Relaxed structures from a DFT study of interstitial F in amorphous Ga-Zn oxide (Ga:Zn = 1:2)

They can include metastable forms and reference structures, such as a clean host or a free molecule. Learned potentials proposed many of the starting structures, and made any amorphous part.

A periodic cell (FGa24O84Zn48, charge -1), relaxed in r2SCAN:
157
Lattice="12.5613 0 0 0 12.5613 0 0 0 12.5613" pbc="T T T"
Zn 0.446 3.988 0.033
O 4.737 2.665 0.108
Ga 6.901 10.971 0.329
O 5.349 11.94 0.442
O 2.189 12.126 0.41
Zn 6.413 3.608 0.508
O 6.486 9.198 0.602
O 7.553 1.776 0.664
O 11.348 10.866 0.674
Ga 8.978 6.369 0.935
O 10.547 7.303 0.919
O 0.735 7.638 0.873
O 3.054 9.654 0.859
O 9.19 4.531 1.263
O 8.262 11.595 1.373
Zn 3.338 2.633 1.485
Zn 4.768 9.072 1.518
Zn 0.642 11.558 1.512
Zn 10.839 3.651 1.634
Zn 3.825 11.744 1.644
O 12.38 4.943 1.715
Ga 12.015 6.767 1.886
Ga 10.004 11.37 1.872
O 6.54 4.72 2.021
Zn 1.709 8.83 2.019
Zn 6.339 6.637 2.134
O 4.639 7.278 2.062
Ga 7.959 0.874 2.24
O 9.895 0.636 2.402
O 8.161 7.021 2.436
O 0.297 0.683 2.498
O 3.495 0.795 2.716
Ga 8.12 4.264 2.79
O 2.009 3.002 2.986
F 4.673 3.137 3.072
O 1.174 10.546 3.075
O 4.42 10.507 3.101
O 6.516 0.077 3.158
Ga 1.83 1.187 3.426
Ga 11.324 1.184 3.423
O 7.875 2.497 3.352
Zn 0.452 4.136 3.403
O 10.423 10.422 3.37
O 11.326 3.028 3.491
O 12.091 7.309 3.614
Zn 5.118 1.32 3.718
Zn 3.899 7.124 3.776
O 2.176 8.053 3.766
O 7.136 9.587 3.961
Ga 6.011 11.062 3.955
Zn 3.168 3.988 4.247
O 9.095 4.948 4.195
Zn 2.828 9.98 4.196
Zn 12.15 10.995 4.198
Zn 8.616 6.837 4.319
Zn 8.914 10.19 4.564
O 1.429 5.121 4.679
O 4.226 5.501 4.738
Ga 1.007 6.905 4.805
O 11.406 0.207 4.973
Zn 10.239 3.673 5.069
O 6.828 6.923 5.142
Zn 11.303 8.406 5.088
O 1.639 0.861 5.198
Ga 7.466 2.581 5.188
O 4.54 8.384 5.188
O 5.944 1.607 5.43
O 9.399 8.376 5.395
Ga 6.317 8.749 5.422
Ga 5.736 5.591 5.735
O 12.345 9.9 5.757
O 5.691 10.86 5.769
O 9.117 2.248 5.872
O 8.517 11.467 5.917
Zn 9.651 0.358 6.069
O 3.363 3.317 6.144
O 6.831 4.144 6.087
O 12.103 6.954 6.187
O 2.739 10.23 6.232
O 2.157 7.194 6.381
Zn 12.471 0.6 6.63
Ga 2.484 1.753 6.556
Zn 2.896 5.285 6.649
Ga 3.444 8.468 6.627
O 11.211 4.081 6.726
Zn 5.089 2.49 6.861
Zn 4.281 11.488 6.917
Ga 1.012 10.287 7.039
Ga 10.94 5.857 7.118
Ga 8.768 8.1 7.143
O 9.132 6.266 7.154
O 7.037 8.751 7.181
Zn 7.159 11.185 7.276
O 3.814 0.773 7.365
O 4.806 5.821 7.399
O 10.76 0.925 7.631
Zn 7.914 4.824 7.604
O 1.048 1.984 7.673
Zn 0.751 7.074 7.893
O 0.751 11.87 7.88
Zn 10.153 2.746 7.996
Zn 0.332 3.741 7.994
O 1.597 5.183 8.156
O 4.196 8.525 8.254
O 1.067 9.002 8.398
O 5.556 11.541 8.473
O 5.469 3.075 8.614
Zn 5.933 7.684 8.56
O 8.552 3.451 8.715
O 9.479 8.708 8.713
O 11.623 6.342 8.765
O 8.525 11.489 8.811
Ga 5.113 4.835 8.947
Zn 1.439 0.643 9.146
Zn 10.323 12.389 9.06
O 6.776 5.761 9.245
Zn 4.655 0.624 9.258
O 11.59 3.285 9.383
Zn 2.876 8.889 9.606
Zn 7.107 2.683 9.657
Zn 12.424 9.607 9.775
Zn 10.3 7.408 9.88
Ga 9.015 10.076 9.948
Zn 2.153 5.544 9.997
Zn 5.601 10.379 10.033
O 10.835 10.822 10.091
O 3.027 1.257 10.223
O 6.373 8.579 10.192
Zn 7.868 0.105 10.284
O 3.864 4.723 10.271
Zn 11.354 4.954 10.264
O 6.237 1.119 10.393
O 3.689 10.417 10.494
O 2.135 7.416 10.555
O 9.524 1.115 10.676
Zn 11.355 1.955 10.75
Ga 7.913 5.395 10.725
O 9.678 5.785 10.719
O 0.216 0.655 10.785
O 11.753 8.177 10.984
Zn 3.582 3.008 11.079
O 7.332 10.977 11.094
O 0.476 5.411 11.267
O 0.888 10.301 11.294
O 7.485 3.736 11.381
O 9.057 8.951 11.463
Zn 11.995 11.61 11.501
Ga 0.678 7.277 11.628
Ga 7.288 8.345 11.732
Zn 1.81 1.089 11.866
Ga 2.574 10.581 11.904
Zn 9.026 2.519 12.065
O 7.575 6.565 12.218
Zn 5.821 1.078 12.3
O 11.089 2.981 12.402
O 2.019 2.904 12.499
Zn 10.765 8.993 12.488

A periodic cell (FGa24O84Zn48, charge -1), relaxed in HSE06:
157
Lattice="12.5613 0 0 0 12.5613 0 0 0 12.5613" pbc="T T T"
Zn 0.466 4.008 0.049
O 4.73 2.651 0.099
Ga 6.842 10.991 0.419
O 2.157 12.126 0.406
Zn 6.412 3.575 0.475
O 5.313 11.978 0.544
O 6.496 9.199 0.649
O 7.554 1.767 0.651
O 11.324 10.889 0.665
O 10.525 7.341 0.944
O 0.72 7.642 0.868
O 3.049 9.678 0.884
Ga 8.961 6.403 0.951
O 9.191 4.572 1.268
O 8.251 11.61 1.398
Zn 3.336 2.629 1.484
Zn 4.757 9.067 1.527
Zn 0.618 11.568 1.521
Zn 10.83 3.677 1.625
O 12.37 4.961 1.709
Zn 3.768 11.733 1.684
Ga 12.004 6.782 1.884
Ga 9.993 11.389 1.874
O 6.535 4.706 1.969
Zn 6.294 6.603 2.032
O 4.601 7.268 2.034
Zn 1.703 8.822 2.023
Ga 7.948 0.882 2.241
O 9.887 0.652 2.402
O 8.102 7.013 2.434
O 0.287 0.689 2.512
O 3.473 0.796 2.738
Ga 8.103 4.276 2.77
O 2.004 3.006 2.981
F 4.667 3.13 3.055
O 1.16 10.545 3.07
O 4.417 10.499 3.128
O 6.532 0.072 3.195
O 7.848 2.512 3.331
Ga 1.816 1.203 3.433
Ga 11.313 1.194 3.423
Zn 0.452 4.138 3.388
O 10.411 10.45 3.371
O 11.324 3.035 3.478
O 12.109 7.312 3.608
Zn 5.121 1.318 3.708
Zn 3.913 7.13 3.774
O 2.185 8.058 3.77
O 7.138 9.589 3.99
Ga 6.007 11.054 3.971
Zn 3.172 4.003 4.239
O 9.068 4.947 4.181
Zn 2.809 9.983 4.201
Zn 12.139 11.001 4.205
Zn 8.575 6.837 4.304
Zn 8.916 10.192 4.585
O 1.441 5.127 4.653
O 4.271 5.495 4.697
Ga 1.022 6.9 4.794
O 11.404 0.218 4.968
Zn 10.221 3.67 5.048
Zn 11.317 8.398 5.093
O 1.63 0.873 5.199
Ga 7.455 2.589 5.17
O 4.561 8.357 5.206
O 6.86 6.939 5.253
O 5.936 1.625 5.422
O 9.412 8.359 5.374
Ga 6.32 8.767 5.458
Ga 5.736 5.597 5.744
O 9.108 2.236 5.825
O 12.36 9.896 5.753
O 5.692 10.841 5.782
O 8.54 11.439 5.975
Zn 9.649 0.359 6.059
O 3.351 3.316 6.131
O 6.83 4.146 6.078
O 12.114 6.937 6.175
O 2.749 10.212 6.233
O 2.168 7.176 6.367
Zn 12.469 0.595 6.638
Ga 2.482 1.752 6.552
Ga 3.446 8.452 6.621
O 11.215 4.07 6.704
Zn 2.901 5.27 6.663
Zn 5.081 2.514 6.848
Zn 4.289 11.492 6.927
Ga 1.026 10.28 7.034
Ga 10.955 5.84 7.101
Ga 8.773 8.066 7.103
O 9.153 6.245 7.155
O 7.073 8.779 7.21
Zn 7.16 11.154 7.31
O 3.818 0.784 7.354
O 4.788 5.775 7.392
O 10.755 0.917 7.624
Zn 7.92 4.81 7.597
O 1.055 1.985 7.672
Zn 0.764 7.06 7.871
O 0.79 11.867 7.859
Zn 10.173 2.747 7.978
Zn 0.336 3.738 7.999
O 1.607 5.174 8.167
O 4.197 8.484 8.244
O 1.094 8.988 8.38
O 5.549 11.543 8.482
O 5.475 3.073 8.611
Zn 5.955 7.714 8.583
O 9.569 8.661 8.64
O 8.554 3.417 8.675
O 11.655 6.292 8.744
Ga 5.119 4.83 8.949
O 8.517 11.447 8.887
Zn 1.446 0.647 9.138
Zn 10.28 12.439 9.087
Zn 4.679 0.659 9.24
O 6.772 5.767 9.245
O 11.592 3.27 9.384
Zn 2.912 8.865 9.614
Zn 7.119 2.686 9.653
Zn 10.353 7.359 9.827
Zn 12.485 9.588 9.776
Ga 9.174 10.022 9.844
Zn 2.165 5.55 10.003
O 10.912 10.824 10.016
Zn 5.583 10.419 10.082
O 3.034 1.261 10.218
O 6.333 8.593 10.22
O 3.872 4.723 10.271
Zn 11.354 4.93 10.274
Zn 7.863 0.039 10.386
O 6.259 1.125 10.393
O 3.662 10.408 10.513
O 2.135 7.415 10.569
O 9.534 1.083 10.683
Ga 7.904 5.434 10.735
O 9.672 5.78 10.677
O 0.219 0.65 10.779
Zn 11.368 1.956 10.768
O 11.751 8.164 10.971
Zn 3.581 3.011 11.082
O 7.173 11.008 11.194
O 0.474 5.413 11.271
O 0.877 10.27 11.332
O 7.504 3.76 11.368
O 9.059 9.04 11.419
Zn 12.001 11.598 11.484
Ga 0.675 7.274 11.63
Ga 7.298 8.439 11.725
Zn 1.816 1.088 11.851
Ga 2.559 10.578 11.922
Zn 9.024 2.515 12.054
O 7.607 6.64 12.198
Zn 5.797 1.055 12.284
O 11.069 2.994 12.397
O 2.015 2.9 12.5
Zn 10.761 8.999 12.466
